Relaxed structures: P-4m2 Si3Ge(210) [diamond structure (310)] on I41/amd ThSiO4(110)

2 cells of Si3Ge(210) on 3 of ThSiO4(110), with [1-2-1] along [1-10]; the film is strained by +5.0% and −4.1% in the plane and +0.0% along its normal. The learned potential PET-MAD placed the film on the substrate, for up to three pairs of terminations. DFT then relaxed up to 6 Å on each side of the interface, with the rest of the substrate held and the rest of the film rigid, and the same atoms of each slab alone.

The interface (Ge26H12O96Si102Th24), relaxed in r2SCAN+rVV10:
260
Lattice="-8.5313 5.3604 0 -0.7864 -10.7208 0 0 0 57.6" pbc="T T F"
O -2.158 -9.453 6.976
O -1.992 -6.628 6.967
O -4.739 -4.093 6.976
O -4.573 -1.268 6.967
O -7.321 1.268 6.976
O -7.155 4.093 6.967
Si -2.077 -8.038 7.78
Si -4.659 -2.678 7.78
Si -7.241 2.683 7.78
Th -6.341 -5.362 7.935
Th -8.923 -0.001 7.935
Th -2.973 -0.001 7.935
O -3.444 -8.332 8.719
O -0.713 -7.737 8.723
O -6.025 -2.971 8.719
O -3.295 -2.376 8.723
O -8.607 2.389 8.719
O -5.876 2.984 8.723
O -4.707 -5.738 9.509
O -7.983 -4.978 9.502
O -2.033 -4.978 9.502
O -7.288 -0.378 9.509
O -1.339 -0.378 9.509
O -4.615 0.383 9.502
Si -0.786 -10.719 10.381
Th -5.05 -8.038 10.375
Si -3.368 -5.358 10.381
Th -7.632 -2.678 10.375
Th -1.682 -2.678 10.375
Si -5.949 0.002 10.381
O -0.975 -9.367 11.27
O -3.176 -6.707 11.274
O -3.557 -4.007 11.27
O -5.758 -1.347 11.274
O -6.138 1.354 11.27
O -8.34 4.014 11.274
O -6.153 -6.717 11.996
O -6.535 -4.002 12
O -0.585 -4.002 12
O -8.734 -1.357 11.996
O -2.785 -1.356 11.996
O -3.167 1.359 12
Th -2.077 -8.041 12.882
Si -6.343 -5.36 12.882
Si -0.393 -5.36 12.882
Th -4.659 -2.68 12.882
Si -2.975 0 12.882
Th -7.24 2.68 12.882
O -7.653 -5.77 13.773
O -1.703 -5.77 13.773
O -5.033 -4.95 13.773
O -4.285 -0.41 13.773
O -7.614 0.41 13.773
O -1.665 0.41 13.773
O -3.742 -7.631 14.509
O -8.944 -3.09 14.509
O -2.994 -3.09 14.509
O -6.324 -2.27 14.509
O -0.374 -2.27 14.509
O -5.576 2.27 14.509
Th -3.368 -5.36 15.4
Si -7.634 -2.68 15.4
Si -1.684 -2.68 15.4
Th -5.95 0 15.4
Th 0 0 15.4
Si -4.266 2.68 15.4
O -5.251 -6.682 16.292
O -7.434 -4.039 16.292
O -1.485 -4.038 16.292
O -7.833 -1.322 16.292
O -1.883 -1.322 16.292
O -4.066 1.322 16.292
O -1.878 -9.399 17.028
O -2.277 -6.682 17.028
O -4.46 -4.038 17.028
O -4.858 -1.322 17.028
O -7.041 1.322 17.028
O -7.44 4.038 17.028
Si -2.077 -8.041 17.919
Th -6.343 -5.36 17.919
Th -0.393 -5.36 17.919
Si -4.659 -2.68 17.919
Th -2.975 0 17.919
Si -7.24 2.68 17.919
O -3.388 -8.45 18.811
O -0.767 -7.631 18.811
O -5.969 -3.09 18.811
O -3.349 -2.27 18.811
O -8.551 2.27 18.811
O -5.93 3.09 18.811
O -4.678 -5.77 19.547
O -8.008 -4.951 19.547
O -2.058 -4.95 19.547
O -7.26 -0.41 19.547
O -1.31 -0.41 19.547
O -4.639 0.41 19.547
Si -3.368 -5.36 20.438
Th -7.634 -2.68 20.438
Th -1.684 -2.68 20.438
Si -5.95 0 20.438
Si 0 0 20.438
Th -4.266 2.68 20.438
O -0.983 -9.359 21.323
O -3.172 -6.707 21.34
O -3.566 -3.988 21.306
O -5.744 -1.353 21.336
O -6.161 1.355 21.318
O -8.338 3.988 21.302
O -6.108 -6.709 22.039
O -6.53 -3.991 22.045
O -0.603 -4.029 22.111
O -8.745 -1.35 22.131
O -2.794 -1.351 22.079
O -3.223 1.364 22.103
Si -6.339 -5.358 22.927
Th -4.63 -2.694 22.932
Th -7.252 2.684 22.926
Th -2.086 -8.029 22.988
Si -0.434 -5.367 23.046
Si -2.957 0.01 22.975
O -7.672 -5.792 23.756
O -4.99 -4.911 23.768
O -1.611 0.424 23.781
O -4.225 -0.43 23.945
O -1.749 -5.767 23.951
O -7.649 0.382 23.971
O -5.466 2.101 24.372
O -0.367 -2.342 24.471
O -6.351 -2.189 24.475
O -2.948 -3.237 24.605
O -8.977 -3.008 24.588
O -3.661 -7.72 24.768
Si -5.17 -7.935 25.4
Si -7.567 -2.825 25.389
Si -1.656 -2.647 25.43
Th -5.904 -0.007 25.427
Th -3.535 -5.36 25.548
Th -8.524 5.355 25.48
O -5.439 -6.428 25.873
O -7.382 -4.223 26.117
O -1.83 -1.246 26.169
O -1.366 -3.876 26.541
O -7.622 -1.635 26.551
O -4.59 1.713 26.65
Ge -4.446 -2.139 27.408
Si -7.339 3.479 27.522
Si -0.464 -3.546 27.988
Si -2.197 -9.743 28.14
Si -6.765 -1.81 28.063
Ge -5.199 2.792 28.277
Si -4.07 -6.444 28.663
Si -3.105 -0.754 28.832
Si -8.666 -5.372 28.907
Si -7.878 0.015 29.09
Si -6.864 -3.849 29.527
Ge -2.481 -7.936 29.72
Ge -1.843 -2.585 29.747
Si -6.067 1.3 29.924
Si -4.965 -5.131 30.419
Si -0.643 -6.572 30.637
Si -0.098 -1.248 30.738
Si -4.307 0.037 30.714
Si -3.102 -3.872 31.373
Ge -7.419 -2.564 31.491
Si -2.619 1.477 31.524
Ge -6.865 2.814 31.584
Si -5.866 -6.444 32.285
Si -5.526 -1.208 32.33
Si -1.404 -5.194 32.353
Si -0.922 0.144 32.41
Ge -4.212 -7.893 33.25
Si -8.421 -3.909 33.204
Ge -3.819 -2.533 33.25
Si -8.028 1.452 33.204
Si -2.352 -6.536 34.067
Si -6.701 -5.21 34.102
Si -1.959 -1.175 34.067
Si -6.307 0.15 34.102
Si -4.851 -3.909 34.933
Si -4.458 1.452 34.933
Ge -0.643 -7.893 34.98
Ge -0.249 -2.533 34.98
Si -3.131 -5.21 35.832
Si -7.313 -1.175 35.797
Si -2.738 0.15 35.832
Si -6.92 4.185 35.797
Si -1.675 -9.269 36.663
Si -1.282 -3.909 36.663
Ge -5.604 -2.533 36.71
Ge -5.211 2.828 36.71
Si -4.137 -6.536 37.527
Si -3.743 -1.175 37.527
Si -8.486 -5.21 37.562
Si -8.092 0.15 37.562
Ge -2.428 -7.893 38.44
Si -6.636 -3.909 38.393
Ge -2.034 -2.533 38.44
Si -6.243 1.452 38.393
Si -0.567 -6.536 39.257
Si -4.916 -5.21 39.292
Si -0.174 -1.175 39.257
Si -4.522 0.15 39.292
Si -3.066 -3.909 40.123
Si -2.673 1.452 40.123
Ge -7.389 -2.533 40.17
Ge -6.996 2.828 40.17
Si -5.921 -6.536 40.987
Si -1.346 -5.21 41.022
Si -5.528 -1.175 40.987
Si -0.953 0.15 41.022
Ge -4.212 -7.893 41.899
Si -8.421 -3.909 41.853
Ge -3.819 -2.533 41.899
Si -8.028 1.452 41.853
Si -2.352 -6.536 42.717
Si -1.959 -1.175 42.717
Si -6.701 -5.21 42.752
Si -6.307 0.15 42.752
Ge -0.643 -7.893 43.629
Si -4.851 -3.909 43.583
Ge -0.249 -2.533 43.629
Si -4.458 1.452 43.583
Si -3.132 -5.212 44.467
Si -7.329 -1.167 44.452
Si -2.739 0.149 44.467
Si -6.936 4.193 44.452
Si -1.68 -9.282 45.309
Si -1.287 -3.922 45.309
Ge -5.627 -2.534 45.367
Ge -5.234 2.827 45.367
Si -4.147 -6.528 46.145
Si -3.754 -1.168 46.145
Si -8.508 -5.223 46.231
Si -8.115 0.138 46.231
Ge -2.442 -7.89 47.065
Si -6.678 -3.913 47.056
Ge -2.049 -2.53 47.065
Si -6.285 1.447 47.056
Si -0.639 -6.527 47.918
Si -4.877 -5.139 47.864
Si -0.246 -1.167 47.918
Si -4.484 0.221 47.864
Si -3.14 -3.827 48.747
Si -2.747 1.533 48.747
Ge -7.539 -2.61 48.827
Ge -7.146 2.751 48.827
H -5.295 -6.002 49.005
H -4.902 -0.642 49.005
H -6.439 -1.822 49.522
H -6.045 3.538 49.522
Si -1.689 -5.393 49.678
Si -1.295 -0.033 49.678
H -4.107 -8.268 49.775
H -3.714 -2.908 49.775
H -8.141 -3.525 49.885
H -7.748 1.836 49.885
H -2.48 -6.415 50.42
H -2.087 -1.054 50.42
H -1.113 -10.169 50.641
H -0.72 -4.808 50.641

The strained slab of P-4m2 Si3Ge(210) [diamond structure (310)] alone (Ge26H12Si78), relaxed in r2SCAN+rVV10:
116
Lattice="-8.5313 5.3604 0 -0.7864 -10.7208 0 0 0 36" pbc="T T F"
Si -6.768 -1.902 6.596
Si -1.917 -9.78 6.741
Si -0.477 -3.666 6.694
Ge -5.058 2.236 6.661
Ge -4.86 -0.441 6.77
Si -7.241 3.16 6.934
Si -8.475 -5.363 7.733
Si -2.72 -0.603 7.669
Si -7.903 -0.109 7.791
Si -4.34 -7.087 7.988
Si -6.695 -3.8 8.3
Ge -2.257 -8.046 8.407
Ge -1.782 -2.642 8.495
Si -6.248 1.297 8.718
Si -4.962 -5.189 9.274
Si -0.591 -6.585 9.431
Si -0.114 -1.201 9.531
Si -4.347 0.06 9.461
Si -3.062 -3.909 10.159
Ge -7.386 -2.617 10.272
Si -2.664 1.515 10.254
Ge -6.925 2.826 10.41
Si -5.885 -6.482 11.115
Si -1.377 -5.224 11.146
Si -5.533 -1.218 11.107
Si -0.957 0.172 11.193
Ge -4.218 -7.904 12.044
Si -8.426 -3.919 11.997
Ge -3.824 -2.543 12.044
Si -8.033 1.441 11.997
Si -2.357 -6.546 12.861
Si -6.706 -5.221 12.896
Si -1.964 -1.186 12.861
Si -6.312 0.14 12.896
Si -4.856 -3.919 13.727
Si -4.463 1.441 13.727
Ge -0.648 -7.903 13.774
Ge -0.254 -2.543 13.774
Si -3.136 -5.221 14.626
Si -7.318 -1.186 14.591
Si -2.743 0.14 14.626
Si -6.925 4.175 14.591
Si -1.68 -9.279 15.457
Si -1.287 -3.919 15.457
Ge -5.609 -2.543 15.504
Ge -5.216 2.817 15.504
Si -4.142 -6.546 16.321
Si -3.748 -1.186 16.321
Si -8.491 -5.221 16.356
Si -8.097 0.14 16.356
Ge -2.433 -7.904 17.234
Si -6.641 -3.919 17.187
Ge -2.039 -2.543 17.234
Si -6.248 1.441 17.187
Si -0.572 -6.546 18.051
Si -4.921 -5.221 18.086
Si -0.179 -1.186 18.051
Si -4.527 0.14 18.086
Si -3.071 -3.919 18.917
Si -2.678 1.441 18.917
Ge -7.394 -2.543 18.963
Ge -7.001 2.817 18.963
Si -5.927 -6.546 19.781
Si -1.351 -5.221 19.816
Si -5.533 -1.186 19.781
Si -0.958 0.14 19.816
Si -8.426 -3.919 20.647
Si -8.033 1.441 20.647
Ge -4.218 -7.904 20.693
Ge -3.824 -2.543 20.693
Si -2.357 -6.546 21.511
Si -6.706 -5.221 21.546
Si -1.964 -1.186 21.511
Si -6.312 0.14 21.546
Ge -0.648 -7.903 22.423
Si -4.856 -3.919 22.377
Ge -0.254 -2.543 22.423
Si -4.463 1.441 22.377
Si -7.335 -1.178 23.246
Si -6.941 4.183 23.246
Si -3.137 -5.222 23.261
Si -2.744 0.139 23.261
Si -1.685 -9.293 24.102
Si -1.292 -3.932 24.102
Ge -5.632 -2.544 24.161
Ge -5.239 2.816 24.161
Si -4.152 -6.539 24.939
Si -3.759 -1.178 24.939
Si -8.513 -5.233 25.024
Si -8.12 0.128 25.024
Si -6.683 -3.924 25.85
Si -6.29 1.436 25.85
Ge -2.447 -7.9 25.859
Ge -2.054 -2.54 25.859
Si -0.644 -6.538 26.712
Si -4.882 -5.149 26.657
Si -0.251 -1.177 26.712
Si -4.489 0.211 26.657
Si -3.145 -3.838 27.541
Si -2.752 1.523 27.541
Ge -7.544 -2.62 27.621
Ge -7.151 2.74 27.621
H -5.301 -6.013 27.799
H -4.907 -0.652 27.799
H -6.444 -1.832 28.316
H -6.05 3.528 28.316
Si -1.694 -5.403 28.471
Si -1.3 -0.043 28.471
H -4.112 -8.279 28.569
H -3.719 -2.918 28.569
H -8.146 -3.535 28.679
H -7.753 1.825 28.679
H -2.485 -6.425 29.214
H -2.092 -1.065 29.214
H -1.118 -10.179 29.434
H -0.725 -4.819 29.434
